Relaxed surfaces of InV9Sn2 (P4/mmm)

Miller indices refer to the conventional cell with roughly a = 3.2 Å, c = 17.9 Å. A slab's termination, or an adsorbate's site, needn't be the most stable one. Unless it was free, the lattice is the bulk crystal's, which may come from another functional.

A (001) slab (1 In, 2 Sn and 9 V atoms), relaxed in r2SCAN with the first 5 atoms held:
12
Lattice="3.2376 0 0 0 3.2376 0 0 0 30.7682" pbc="T T F"
V 0 0 12.647
Sn 1.619 1.619 14.33
V 0 0 15.97
V 1.619 1.619 17.169
In 0 0 18.909
V 0 0 7.35
V 1.619 1.619 8.578
V 0 0 9.94
V 1.619 1.619 11.341
V 1.619 1.619 20.642
V 0 0 21.863
Sn 1.619 1.619 23.532

A (001) slab (2 In, 4 Sn and 18 V atoms), relaxed in r2SCAN with the first 14 atoms held:
24
Lattice="3.2376 0 0 0 6.4751 0 0 0 32.4521" pbc="T T F"
V 0 0 11.647
V 0 3.238 11.647
V 1.619 1.619 13.04
V 1.619 4.856 13.04
V 0 0 14.33
V 0 3.238 14.33
Sn 1.619 1.619 16.014
Sn 1.619 4.856 16.014
V 0 0 17.654
V 0 3.238 17.654
V 1.619 1.619 18.853
V 1.619 4.856 18.853
In 0 0 20.593
In 0 3.238 20.593
Sn 1.619 4.856 7.386
V 0 0.07 8.99
V 0 3.167 8.99
V 1.619 1.619 10.329
V 1.619 4.856 10.286
V 1.619 4.856 22.26
V 1.619 1.619 22.381
V 0 3.312 23.54
V 0 6.4 23.54
Sn 1.619 1.619 25.178

A (110) slab (5 In, 10 Sn and 45 V atoms, net moment 0.7 μB), relaxed in r2SCAN:
60
Lattice="4.5786 0 0 0 17.8921 0 0 0 23.7172" pbc="T T F"
Sn 2.289 4.601 6.852
Sn 2.289 13.279 6.877
In 0 0.001 7.024
V 2.289 1.722 7.269
V 0 3.021 7.323
V 0 14.875 7.319
V 2.289 16.172 7.274
V 0 6.176 7.434
V 2.289 7.483 7.513
V 0 11.686 7.46
V 2.289 10.353 7.571
V 0 8.947 7.706
In 2.289 0.003 9.545
V 0 1.712 9.501
V 2.289 2.944 9.48
V 2.289 14.951 9.481
V 0 16.185 9.501
Sn 0 4.544 9.608
V 2.289 6.201 9.557
V 2.289 11.706 9.554
Sn 0 13.357 9.607
V 0 7.507 9.658
V 2.289 8.931 9.661
V 0 10.39 9.691
In 0 0.004 11.859
V 2.289 1.709 11.859
V 0 2.898 11.859
Sn 2.289 4.536 11.859
V 0 6.23 11.859
V 2.289 7.512 11.859
V 0 8.981 11.859
V 2.289 10.402 11.859
V 0 11.68 11.859
Sn 2.289 13.366 11.859
V 0 15.003 11.859
V 2.289 16.189 11.859
V 0 10.39 14.026
Sn 0 4.544 14.109
V 0 7.507 14.06
V 2.289 8.931 14.056
Sn 0 13.357 14.11
In 2.289 0.003 14.172
V 0 1.712 14.217
V 2.289 2.944 14.237
V 2.289 6.201 14.16
V 2.289 11.706 14.163
V 2.289 14.951 14.236
V 0 16.185 14.217
V 0 8.947 16.011
V 2.289 10.353 16.147
V 2.289 7.483 16.204
V 0 6.176 16.283
V 0 11.686 16.257
V 2.289 1.722 16.448
V 0 3.021 16.394
V 0 14.875 16.398
V 2.289 16.172 16.443
In 0 0.001 16.693
Sn 2.289 13.279 16.84
Sn 2.289 4.601 16.865

A (111) slab (5 In, 10 Sn and 45 V atoms, net moment 2 μB), relaxed in r2SCAN with the first 22 atoms held:
60
Lattice="4.5786 0 0 2.2893 18.038 0 0 0 25.7003" pbc="T T F"
V 4.579 15.731 10.806
In 2.289 17.457 11.027
V 2.289 1.145 11.248
V 4.579 2.334 11.4
Sn 2.289 3.961 11.608
V 4.579 5.631 11.822
V 2.289 6.911 11.985
V 4.579 8.293 12.162
V 2.289 9.675 12.339
V 4.579 10.954 12.503
Sn 2.289 12.624 12.716
V 4.579 14.251 12.925
V 2.289 15.44 13.077
In 4.579 17.166 13.298
V 4.579 0.854 13.518
V 2.289 2.044 13.671
Sn 4.579 3.67 13.879
V 2.289 5.341 14.092
V 4.579 6.62 14.256
V 2.289 8.002 14.433
V 4.579 9.384 14.61
V 2.289 10.664 14.773
V 4.579 6.427 7.48
Sn 2.289 13.285 7.725
V 2.289 7.682 7.855
V 4.579 8.916 8.045
V 2.289 10.38 8.026
V 4.579 11.668 8.123
V 4.579 14.758 8.448
In 4.579 17.756 8.542
V 2.289 16.049 8.561
V 4.579 1.343 9.017
Sn 4.579 4.188 9.088
V 2.289 2.61 9.206
V 2.289 5.844 9.526
V 4.579 7.18 9.832
V 2.289 8.635 10.038
V 4.579 10.043 10.175
V 2.289 11.344 10.22
Sn 4.579 12.943 10.5
V 2.289 14.532 10.579
Sn 4.579 12.343 14.952
V 2.289 13.929 15.268
V 4.579 15.149 15.4
In 2.289 16.864 15.563
V 2.289 0.544 15.822
V 4.579 1.746 15.964
Sn 2.289 3.398 16.252
V 2.289 6.393 16.343
V 4.579 5.027 16.351
V 4.579 7.757 16.414
V 2.289 9.212 16.714
V 4.579 10.494 16.932
V 4.579 13.591 17.402
V 2.289 14.873 17.608
Sn 2.289 11.976 17.693
V 4.579 0.244 17.995
In 4.579 16.52 18.091
V 2.289 1.409 18.181
Sn 4.579 3.061 18.554

A (101) slab (8 In, 16 Sn and 72 V atoms), relaxed in r2SCAN:
96
Lattice="3.2376 0 0 0 36.3654 0 0 0 27.3033" pbc="T T F"
V 1.619 1.639 7.614
V 1.619 19.841 7.594
V 0 8.743 7.741
V 0 11.095 7.854
Sn 1.619 22.585 7.872
V 0 26.777 7.932
Sn 1.619 4.401 7.97
V 0 14.831 8.315
V 0 33.015 8.358
In 0 17.692 8.712
In 0 35.872 8.73
V 1.619 7.104 8.953
V 1.619 25.24 9.022
V 0 20.58 9.345
V 0 2.388 9.362
V 1.619 9.867 9.37
Sn 1.619 12.826 9.443
V 1.619 27.995 9.414
Sn 1.619 30.962 9.364
V 1.619 15.695 10.039
V 0 23.675 10.048
V 0 5.52 10.099
V 1.619 33.89 10.071
V 0 8.227 10.645
V 1.619 0.835 10.742
V 1.619 19.012 10.723
V 0 26.384 10.733
V 0 29.204 10.932
V 0 11.035 10.977
Sn 1.619 3.61 11.299
Sn 1.619 21.781 11.279
V 0 14.139 11.422
V 0 32.321 11.409
V 1.619 6.538 11.91
V 1.619 24.668 11.893
In 0 17.043 12.011
In 0 35.232 12.032
V 1.619 9.419 12.335
V 1.619 27.566 12.346
V 0 1.712 12.585
V 0 19.879 12.57
Sn 1.619 12.318 12.831
Sn 1.619 30.492 12.789
V 0 4.969 13.221
V 0 23.151 13.192
V 1.619 15.076 13.297
V 1.619 33.249 13.287
V 0 7.668 13.609
V 0 25.817 13.677
V 1.619 0.236 13.999
V 1.619 18.409 13.988
V 0 10.334 14.094
V 0 28.516 14.065
Sn 1.619 2.993 14.498
Sn 1.619 21.167 14.455
V 0 13.606 14.716
V 0 31.774 14.701
V 1.619 5.919 14.94
V 1.619 24.067 14.951
In 0 16.442 15.274
In 0 34.618 15.254
V 1.619 8.817 15.394
V 1.619 26.948 15.376
V 0 1.165 15.877
V 0 19.346 15.863
Sn 1.619 11.704 16.006
Sn 1.619 29.875 15.987
V 0 22.45 16.309
V 0 4.281 16.355
V 1.619 32.651 16.545
V 0 7.102 16.553
V 1.619 14.474 16.562
V 0 25.259 16.641
V 0 9.811 17.238
V 1.619 17.791 17.247
V 0 27.965 17.187
V 1.619 35.961 17.215
Sn 1.619 20.659 17.843
Sn 1.619 2.524 17.923
V 1.619 5.491 17.872
V 0 12.906 17.941
V 1.619 23.619 17.916
V 0 31.097 17.924
V 1.619 8.245 18.265
V 1.619 26.381 18.333
In 0 15.793 18.573
In 0 33.979 18.556
V 0 0.47 18.928
V 0 18.655 18.97
Sn 1.619 29.085 19.316
V 0 6.709 19.355
Sn 1.619 10.9 19.414
V 0 22.39 19.432
V 0 24.742 19.546
V 1.619 13.645 19.691
V 1.619 31.846 19.673
